Relaxed structures from a DFT study of Sn on Si's site next to interstitial N in Si (Fd-3m)

They can include metastable forms, forms that only their symmetry keeps from distorting, and reference structures, such as a clean host or a free molecule. Many lattices were held, and may come from another functional. Learned potentials proposed many of the starting structures, and made any amorphous part.

A supercell with the defect (1 N, 63 Si and 1 Sn atoms, charge +1), relaxed in r2SCAN:
65
Lattice="10.8884 0 0 0 0 10.8885 0 -10.8885 0" pbc="T T T"
Si 0.73 -10.211 0.663
Si 3.406 -7.545 0.66
Si 8.851 -7.485 0.671
Si 0.68 -4.771 0.672
Si 6.258 -10.157 0.847
Si 5.996 -4.849 0.785
Si 8.922 -1.913 0.77
Si 3.333 -2.179 0.858
Si 10.239 -8.844 2.014
Si 2.043 -6.161 2.01
Si 7.494 -6.128 2.039
Si 10.212 -3.407 2.035
Si 4.758 -8.837 2.086
Si 2.02 -0.674 2.096
Si 4.729 -3.485 2.184
Si 7.569 -0.65 2.187
Si 3.398 -10.206 3.429
Si 0.674 -7.481 3.393
Si 6.133 -7.466 3.405
Si 3.347 -4.836 3.449
Si 8.842 -4.758 3.398
Si 0.65 -2.056 3.41
Si 6.129 -2.052 3.435
Si 8.906 -10.151 3.457
Si 7.516 -8.786 4.747
Si 1.99 -3.44 4.737
Si 2.031 -8.831 4.762
Si 4.756 -6.139 4.766
Si 10.204 -6.116 4.757
Si 7.492 -3.409 4.774
Si 4.767 -0.677 4.768
Si 10.213 -0.675 4.768
Si 3.341 -2.067 6.042
Si 0.65 -10.191 6.104
Si 6.148 -10.149 6.057
Si 3.383 -7.461 6.112
Si 8.851 -7.459 6.14
Si 0.663 -4.769 6.136
Si 6.122 -4.783 6.106
Si 8.858 -2.045 6.115
Si 4.79 -8.779 7.407
Si 4.682 -3.443 7.383
Si 1.985 -0.702 7.396
Si 7.547 -0.592 7.394
Si 10.21 -8.83 7.486
Si 2.035 -6.119 7.491
Si 7.475 -6.121 7.488
Si 10.216 -3.386 7.484
Si 5.825 -1.728 8.449
Si 3.483 -10.287 8.595
Si 8.841 -4.745 8.791
Si 8.858 -10.192 8.853
Si 0.726 -7.528 8.854
Si 6.114 -7.483 8.855
Si 3.398 -4.765 8.854
Si 0.686 -2.028 8.85
N 4.666 -0.595 9.102
Si 2.155 -8.965 10.16
Si 7.486 -8.845 10.201
Si 4.731 -6.152 10.213
Si 10.207 -6.12 10.195
Si 2.042 -3.401 10.204
Sn 7.252 -3.179 10.225
Si 10.239 -0.646 10.204
Si 4.962 -0.905 10.753

A supercell with the defect (1 N, 63 Si and 1 Sn atoms, charge +1), relaxed in HSE06:
65
Lattice="10.8884 0 0 0 0 10.8885 0 -10.8885 0" pbc="T T T"
Si 0.731 -10.211 0.663
Si 3.405 -7.545 0.659
Si 8.852 -7.484 0.672
Si 0.679 -4.772 0.672
Si 6.265 -10.154 0.849
Si 5.996 -4.848 0.786
Si 8.921 -1.912 0.771
Si 3.331 -2.186 0.859
Si 10.24 -8.844 2.013
Si 2.042 -6.161 2.008
Si 7.495 -6.128 2.039
Si 10.212 -3.407 2.034
Si 4.759 -8.837 2.085
Si 2.022 -0.675 2.095
Si 4.729 -3.487 2.185
Si 7.57 -0.65 2.188
Si 3.4 -10.208 3.429
Si 0.675 -7.481 3.394
Si 6.133 -7.465 3.405
Si 3.346 -4.837 3.45
Si 8.843 -4.758 3.398
Si 0.65 -2.056 3.409
Si 6.129 -2.052 3.435
Si 8.907 -10.151 3.457
Si 7.516 -8.786 4.745
Si 1.989 -3.439 4.735
Si 2.032 -8.832 4.761
Si 4.757 -6.139 4.766
Si 10.205 -6.116 4.756
Si 7.493 -3.409 4.773
Si 4.768 -0.678 4.77
Si 10.214 -0.675 4.768
Si 3.34 -2.068 6.042
Si 0.651 -10.191 6.104
Si 6.149 -10.149 6.058
Si 3.384 -7.462 6.112
Si 8.85 -7.459 6.14
Si 0.662 -4.769 6.136
Si 6.122 -4.783 6.106
Si 8.857 -2.045 6.114
Si 4.791 -8.78 7.407
Si 4.681 -3.444 7.382
Si 1.986 -0.703 7.396
Si 7.549 -0.591 7.394
Si 10.211 -8.83 7.484
Si 2.035 -6.12 7.489
Si 7.474 -6.121 7.487
Si 10.216 -3.385 7.483
Si 5.82 -1.724 8.449
Si 3.483 -10.287 8.596
Si 8.836 -4.742 8.791
Si 0.685 -2.029 8.85
Si 8.86 -10.193 8.853
Si 0.724 -7.527 8.854
Si 6.114 -7.483 8.854
Si 3.398 -4.767 8.853
N 4.667 -0.591 9.111
Si 2.154 -8.963 10.159
Si 7.49 -8.843 10.199
Si 4.732 -6.153 10.213
Si 10.205 -6.119 10.194
Si 2.041 -3.404 10.201
Sn 7.251 -3.177 10.228
Si 10.241 -0.646 10.205
Si 4.959 -0.901 10.758

A supercell with the defect (1 N, 63 Si and 1 Sn atoms, charge +1), relaxed in PBEsol:
65
Lattice="10.8884 0 0 0 0 10.8885 0 -10.8885 0" pbc="T T T"
Si 0.734 -10.212 0.663
Si 3.405 -7.549 0.659
Si 8.854 -7.485 0.671
Si 0.683 -4.775 0.669
Si 6.266 -10.159 0.847
Si 5.997 -4.85 0.786
Si 8.918 -1.907 0.769
Si 3.333 -2.185 0.863
Si 10.242 -8.846 2.011
Si 2.044 -6.164 2.008
Si 7.499 -6.127 2.036
Si 10.209 -3.411 2.024
Si 4.757 -8.844 2.082
Si 2.025 -0.673 2.097
Si 4.726 -3.493 2.191
Si 7.575 -0.643 2.199
Si 3.401 -10.208 3.435
Si 0.673 -7.481 3.393
Si 6.131 -7.466 3.396
Si 8.843 -4.755 3.397
Si 0.645 -2.057 3.398
Si 6.127 -2.051 3.43
Si 8.912 -10.14 3.468
Si 3.34 -4.842 3.455
Si 1.979 -3.439 4.733
Si 2.031 -8.829 4.763
Si 7.513 -8.774 4.751
Si 4.756 -6.146 4.764
Si 10.203 -6.115 4.756
Si 7.491 -3.407 4.772
Si 4.769 -0.68 4.773
Si 10.216 -0.676 4.767
Si 3.336 -2.069 6.037
Si 0.651 -10.191 6.104
Si 6.151 -10.15 6.058
Si 3.382 -7.463 6.116
Si 8.85 -7.449 6.149
Si 0.66 -4.771 6.14
Si 6.124 -4.79 6.099
Si 8.863 -2.049 6.112
Si 4.793 -8.78 7.41
Si 4.675 -3.456 7.37
Si 1.985 -0.703 7.397
Si 7.565 -0.587 7.391
Si 10.211 -8.828 7.485
Si 2.035 -6.118 7.494
Si 7.472 -6.111 7.499
Si 10.213 -3.387 7.49
Si 5.824 -1.727 8.411
Si 3.485 -10.289 8.599
Si 8.825 -4.727 8.809
Si 8.862 -10.187 8.858
Si 0.725 -7.528 8.855
Si 6.112 -7.481 8.856
Si 3.399 -4.764 8.858
Si 0.685 -2.027 8.85
N 4.668 -0.605 9.098
Si 2.156 -8.967 10.156
Si 7.486 -8.841 10.201
Si 4.73 -6.153 10.215
Si 10.202 -6.115 10.192
Si 2.041 -3.4 10.204
Sn 7.215 -3.143 10.229
Si 10.241 -0.645 10.204
Si 4.996 -0.943 10.756

A supercell with the defect (1 N, 63 Si and 1 Sn atoms, charge +1), relaxed in RPBE:
65
Lattice="10.8884 0 0 0 0 10.8885 0 -10.8885 0" pbc="T T T"
Si 0.734 -10.211 0.663
Si 3.404 -7.548 0.659
Si 8.854 -7.485 0.67
Si 0.682 -4.773 0.668
Si 6.266 -10.16 0.848
Si 5.994 -4.855 0.792
Si 8.925 -1.905 0.775
Si 3.335 -2.186 0.862
Si 10.242 -8.845 2.011
Si 2.042 -6.164 2.007
Si 7.499 -6.13 2.038
Si 10.212 -3.412 2.029
Si 4.757 -8.844 2.081
Si 2.026 -0.673 2.094
Si 4.726 -3.493 2.192
Si 7.574 -0.645 2.198
Si 3.401 -10.208 3.433
Si 0.674 -7.481 3.393
Si 6.131 -7.468 3.398
Si 8.844 -4.758 3.397
Si 0.649 -2.055 3.401
Si 6.128 -2.052 3.433
Si 8.912 -10.142 3.464
Si 3.34 -4.841 3.454
Si 7.514 -8.779 4.749
Si 1.983 -3.439 4.735
Si 2.031 -8.83 4.762
Si 4.756 -6.144 4.763
Si 10.204 -6.116 4.757
Si 7.493 -3.409 4.773
Si 4.769 -0.68 4.773
Si 10.216 -0.675 4.766
Si 3.337 -2.068 6.04
Si 0.649 -10.189 6.102
Si 6.149 -10.148 6.059
Si 3.382 -7.46 6.113
Si 8.85 -7.453 6.146
Si 0.66 -4.77 6.139
Si 6.124 -4.788 6.1
Si 8.862 -2.047 6.111
Si 4.791 -8.777 7.408
Si 4.677 -3.454 7.374
Si 1.981 -0.702 7.396
Si 7.561 -0.588 7.391
Si 10.21 -8.827 7.485
Si 2.034 -6.118 7.494
Si 7.472 -6.116 7.495
Si 10.214 -3.385 7.488
Si 5.82 -1.722 8.419
Si 3.472 -10.276 8.597
Si 8.831 -4.734 8.799
Si 8.862 -10.189 8.857
Si 0.722 -7.525 8.856
Si 6.113 -7.483 8.856
Si 3.399 -4.766 8.857
Si 0.686 -2.027 8.851
N 4.66 -0.593 9.101
Si 2.15 -8.961 10.157
Si 7.486 -8.844 10.202
Si 4.73 -6.155 10.215
Si 10.201 -6.115 10.191
Si 2.042 -3.401 10.204
Sn 7.227 -3.155 10.232
Si 10.242 -0.645 10.205
Si 5 -0.944 10.754
